Relaxed structures from a DFT study of a vacancy of In next to interstitial H in InGaZnO4 (P2/m); Ga and Zn ordered in rows, on the In site with 6 O at a mean 2.19 Å

They can include metastable forms, forms that only their symmetry keeps from distorting, and reference structures, such as a clean host or a free molecule. Many lattices were held, and may come from another functional. Learned potentials proposed many of the starting structures, and made any amorphous part.

A supercell with the defect (24 Ga, 1 H, 23 In, 96 O and 24 Zn atoms, charge -1, net moment 1 μB), relaxed in HSE06:
168
Lattice="-6.6269 -7.6318 8.5523 -6.6422 7.5823 -8.6074 -3.3892 -9.5682 -8.6349" pbc="T T T"
O -9.981 -1.937 -14.921
Ga -8.362 -2.916 -14.737
O -13.347 -5.813 -12.819
O -6.72 -5.79 -12.789
O -8.363 -2.917 -12.79
O -10.012 -0.058 -12.789
O -10.005 -5.735 -12.705
O -11.659 -2.921 -12.687
O -8.302 2.821 -12.659
In -11.692 -4.846 -11.695
In -8.365 -4.827 -11.677
In -10.012 -1.968 -11.685
In -6.692 -1.96 -11.662
In -8.335 0.901 -11.662
O -11.693 -6.748 -10.684
O -6.721 -3.885 -10.668
O -8.365 -1.02 -10.672
O -8.393 -6.756 -10.583
O -10.02 -3.872 -10.564
Ga -13.386 -9.613 -8.663
Ga -14.998 -6.763 -8.657
Zn -11.679 -6.739 -8.715
Zn -5.042 -6.725 -8.686
Zn -6.687 -3.871 -8.673
Zn -8.316 -0.996 -8.682
Zn -10.082 -9.625 -8.554
Ga -8.386 -6.751 -8.641
Ga -10.02 -3.888 -8.631
Ga -5.024 -1.005 -8.593
Ga -6.675 1.859 -8.595
O -13.386 -7.713 -8.379
O -6.77 -7.717 -8.44
O -8.417 -4.871 -8.442
O -10.046 -1.997 -8.422
O -6.72 3.749 -8.401
O -9.982 -7.668 -8.307
O -11.618 -4.803 -8.312
O -4.974 -4.792 -8.315
O -6.621 -1.93 -8.316
O -8.27 0.937 -8.319
O -13.39 -9.623 -6.459
O -6.753 -9.598 -6.453
O -15.038 -6.763 -6.462
O -8.39 -6.754 -6.467
O -10.027 -3.886 -6.47
O -11.67 -1.042 -6.468
O -5.027 -1.009 -6.476
O -6.68 1.853 -6.47
O -9.964 -9.558 -6.356
O -3.41 -3.876 -6.439
O -6.62 -3.835 -6.391
O -8.238 -0.952 -6.358
O -9.918 1.891 -6.382
O -8.355 4.697 -6.435
O -11.59 -6.684 -6.331
O -4.978 -6.674 -6.342
O -13.239 -3.837 -6.342
O -4.93 4.767 -6.278
Zn -9.945 -1.941 -6.16
Zn -11.703 -10.562 -6.082
Ga -8.337 -10.531 -6.139
Zn -5.049 -10.518 -6.066
Zn -13.322 -7.682 -6.105
Ga -9.987 -7.663 -6.139
Zn -6.688 -7.666 -6.064
Ga -3.362 -7.638 -6.123
Ga -11.623 -4.804 -6.143
Zn -8.328 -4.816 -6.069
Ga -5.011 -4.791 -6.119
Ga -6.629 -1.939 -6.113
Zn -3.331 -1.938 -6.065
Ga -8.284 0.934 -6.103
Zn -4.988 0.922 -6.067
Zn -6.646 3.785 -6.054
O -6.514 -2.004 -4.252
O -8.353 -10.53 -4.208
O -9.987 -7.685 -4.212
O -11.612 -4.793 -4.202
O -5.016 -4.797 -4.19
O -13.254 -1.948 -4.203
O -8.288 1.061 -4.24
O -10 -13.386 -4.113
O -11.643 -10.531 -4.099
O -13.286 -7.667 -4.108
O -6.654 -7.65 -4.08
O -8.311 -4.805 -4.1
O -9.935 -1.926 -4.123
O -3.272 -1.934 -4.084
O -11.613 0.908 -4.093
O -4.985 0.926 -4.071
H -9.13 -1.46 -3.836
In -4.999 -1.028 -3.166
In -6.685 1.889 -3.156
In -11.673 -12.456 -3.113
In -8.346 -12.455 -3.103
In -9.998 -9.585 -3.084
In -6.683 -9.566 -3.081
In -11.642 -6.722 -3.104
In -8.318 -6.702 -3.077
In -5.02 -6.681 -3.064
In -13.28 -3.858 -3.102
In -6.705 -3.77 -3.071
In -3.349 -3.838 -3.059
In -9.916 1.784 -3.062
In -9.936 -3.86 -3.017
In -11.61 -0.967 -3.009
In -1.672 -0.968 -3.047
In -3.338 1.874 -3.047
O -11.705 -14.376 -2.119
O -6.715 -11.483 -2.086
O -8.351 -8.629 -2.085
O -10.008 -5.81 -2.079
O -3.365 -5.749 -2.056
O -11.632 -2.91 -2.086
O -5.002 -2.889 -2.059
O -8.352 -14.335 -1.979
O -9.997 -11.495 -1.985
O -11.647 -8.633 -1.986
O -5.014 -8.604 -1.957
O -13.287 -5.762 -1.99
O -6.656 -5.744 -1.955
O -3.362 -0.037 -1.951
O -8.333 -3.094 -1.887
O -1.669 -2.868 -1.933
O -10.148 0.04 -1.876
O -6.51 0.043 -1.928
Zn -6.679 -11.471 -0.104
Zn -8.317 -8.613 -0.101
Zn -9.972 -5.762 -0.1
Zn -3.34 -5.731 -0.061
Zn -11.627 -2.903 -0.091
Zn -4.995 -2.88 -0.087
Ga -10.007 -11.499 -0.045
Ga -5.023 -8.606 -0.021
Ga -6.669 -5.747 -0.022
Ga -8.334 -2.922 -0.039
Ga -1.694 -2.871 0.007
Ga -3.354 -0.028 -0.01
O -10.031 -9.614 0.149
O -11.689 -6.75 0.145
O -8.39 -12.461 0.174
O -5.063 -6.729 0.182
O -6.692 -3.872 0.246
O -8.391 -1.036 0.217
O -1.742 -0.987 0.215
O -9.956 -15.263 0.268
O -6.614 -9.538 0.283
O -8.265 -6.677 0.288
O -9.945 -3.836 0.336
O -3.288 -3.787 0.303
O -11.597 -0.981 0.344
O -4.947 -0.945 0.325
O -8.235 -8.576 2.244
O -6.688 -5.78 2.159
O -8.346 -2.923 2.177
O -9.897 -5.731 2.259
O -4.909 -2.836 2.29
Ga -9.945 -3.843 2.449
Zn -8.324 -12.412 2.515
Ga -6.622 -9.539 2.466
Ga -8.283 -6.694 2.455
Zn -4.979 -6.685 2.543
Zn -6.633 -3.836 2.526
Ga -3.304 -3.818 2.49
O -8.305 -6.7 4.393
In -6.624 -5.732 5.523
O -6.698 -7.639 6.538
Zn -6.642 -7.63 8.517
